Relaxed structures: HgGaSbTe

In HgGaSbTe, every Hg atom was replaced by Zn or Cd. Each began in the structure of HgGaSbTe, and the atoms and the lattice relaxed within its symmetry.

HgGaSbTe (R3m), relaxed in r2SCAN+D3(BJ)-ATM:
{"group": "R3m", "cell": {"a": 4.43, "c": 22.228}, "sites": [["Ga", "3a", 0, 0, 0.507], ["Hg", "3a", 0, 0, 0.9991], ["Sb", "3a", 0, 0, 0.8763], ["Te", "3a", 0, 0, 0.3881]]}

ZnGaSbTe (R3m), relaxed in PBEsol:
{"group": "R3m", "cell": {"a": 4.304, "c": 21.154}, "sites": [["Ga", "3a", 0, 0, 0.5064], ["Sb", "3a", 0, 0, 0.8804], ["Te", "3a", 0, 0, 0.3802], ["Zn", "3a", 0, 0, 0.0036]]}

ZnGaSbTe (R3m), relaxed in r2SCAN+D3(BJ)-ATM:
{"group": "R3m", "cell": {"a": 4.308, "c": 21.192}, "sites": [["Ga", "3a", 0, 0, 0.5065], ["Sb", "3a", 0, 0, 0.8802], ["Te", "3a", 0, 0, 0.3805], ["Zn", "3a", 0, 0, 0.0034]]}

CdGaSbTe (R3m), relaxed in r2SCAN+D3(BJ)-ATM:
{"group": "R3m", "cell": {"a": 4.423, "c": 22.248}, "sites": [["Cd", "3a", 0, 0, 0.9989], ["Ga", "3a", 0, 0, 0.4935], ["Sb", "3a", 0, 0, 0.1238], ["Te", "3a", 0, 0, 0.6132]]}

CdGaSbTe (R3m), held on the lattice of HgGaSbTe, relaxed in r2SCAN:
{"group": "R3m", "cell": {"a": 4.452, "c": 22.312}, "sites": [["Cd", "3a", 0, 0, 0.0013], ["Ga", "3a", 0, 0, 0.5065], ["Sb", "3a", 0, 0, 0.8761], ["Te", "3a", 0, 0, 0.3866]]}

CdGaSbTe (R3m), held on the lattice of HgGaSbTe, relaxed in PBEsol:
{"group": "R3m", "cell": {"a": 4.431, "c": 22.1}, "sites": [["Cd", "3a", 0, 0, 0.0017], ["Ga", "3a", 0, 0, 0.5066], ["Sb", "3a", 0, 0, 0.8763], ["Te", "3a", 0, 0, 0.386]]}

CdGaSbTe (R3m), held on the lattice of HgGaSbTe, relaxed in r2SCAN+D3(BJ)-ATM:
{"group": "R3m", "cell": {"a": 4.429, "c": 22.233}, "sites": [["Cd", "3a", 0, 0, 0.9988], ["Ga", "3a", 0, 0, 0.4934], ["Sb", "3a", 0, 0, 0.1239], ["Te", "3a", 0, 0, 0.6133]]}
